Relaxed crystal structures

Na2CdTiS4 (I-4), relaxed in r2SCAN+rVV10:
{"group": "I-4", "cell": {"a": 6.259, "c": 10.343}, "sites": [["Na", "2a", 0, 0, 0], ["Na", "2c", 0, 0.5, 0.25], ["Cd", "2b", 0, 0, 0.5], ["Ti", "2d", 0, 0.5, 0.75], ["S", "8g", 0.2033, 0.2709, 0.633]]}

Na2BaSnS4 (I-42m), relaxed in r2SCAN+rVV10:
{"group": "I-42m", "cell": {"a": 7.229, "c": 7.994}, "sites": [["Na", "4d", 0, 0.5, 0.25], ["Ba", "2b", 0, 0, 0.5], ["Sn", "2a", 0, 0, 0], ["S", "8i", 0.1946, 0.1946, 0.1677]]}

Na2LiNbS4 (I-4), relaxed in r2SCAN+rVV10:
{"group": "I-4", "cell": {"a": 6.168, "c": 10.535}, "sites": [["Na", "2a", 0, 0, 0], ["Na", "2c", 0, 0.5, 0.25], ["Li", "2b", 0, 0, 0.5], ["Nb", "2d", 0, 0.5, 0.75], ["S", "8g", 0.1947, 0.2646, 0.6281]]}

Na2MgTiS4 (I-4), relaxed in r2SCAN:
{"group": "I-4", "cell": {"a": 6.245, "c": 10.271}, "sites": [["Na", "2a", 0, 0, 0], ["Na", "2c", 0, 0.5, 0.25], ["Mg", "2b", 0, 0, 0.5], ["Ti", "2d", 0, 0.5, 0.75], ["S", "8g", 0.1937, 0.265, 0.6296]]}

Na2MgTiS4 (I-4), relaxed in r2SCAN+rVV10:
{"group": "I-4", "cell": {"a": 6.265, "c": 10.012}, "sites": [["Na", "2a", 0, 0, 0], ["Na", "2c", 0, 0.5, 0.25], ["Mg", "2b", 0, 0, 0.5], ["Ti", "2d", 0, 0.5, 0.75], ["S", "8g", 0.1957, 0.2653, 0.6289]]}

Na2InGaS4 (I-4), relaxed in r2SCAN+rVV10:
{"group": "I-4", "cell": {"a": 6.435, "c": 9.28}, "sites": [["Na", "2a", 0, 0, 0], ["Na", "2c", 0, 0.5, 0.25], ["Ga", "2b", 0, 0, 0.5], ["In", "2d", 0, 0.5, 0.75], ["S", "8g", 0.2012, 0.2346, 0.6193]]}

Na2BeTiS4 (I-4), relaxed in r2SCAN:
{"group": "I-4", "cell": {"a": 6.115, "c": 9.456}, "sites": [["Na", "2a", 0, 0, 0], ["Na", "2c", 0, 0.5, 0.25], ["Be", "2b", 0, 0, 0.5], ["Ti", "2d", 0, 0.5, 0.75], ["S", "8g", 0.1703, 0.239, 0.6202]]}

Na2MgTiS4 (Pc), relaxed in r2SCAN:
{"group": "Pn", "cell": {"a": 8.825, "b": 7, "c": 6.522, "beta": 90.13}, "sites": [["Ti", "2a", 0, 0.8183, 0], ["Na", "2a", 0.4943, 0.8296, -0.0231], ["Mg", "2a", 0.2464, 0.3178, -0.0037], ["Na", "2a", 0.7565, 0.3202, -0.0187], ["S", "2a", 0.9807, 0.7979, 0.3444], ["S", "2a", 0.5227, 0.8698, 0.406], ["S", "2a", 0.2823, 0.3015, 0.3692], ["S", "2a", 0.7124, 0.3446, 0.4054]]}

Na2HgSiS4 (I-4), relaxed in r2SCAN+rVV10:
{"group": "I-4", "cell": {"a": 6.343, "c": 9.446}, "sites": [["Na", "2a", 0, 0, 0], ["Na", "2c", 0, 0.5, 0.25], ["Hg", "2b", 0, 0, 0.5], ["Si", "2d", 0, 0.5, 0.75], ["S", "8g", 0.1952, 0.2882, 0.6344]]}
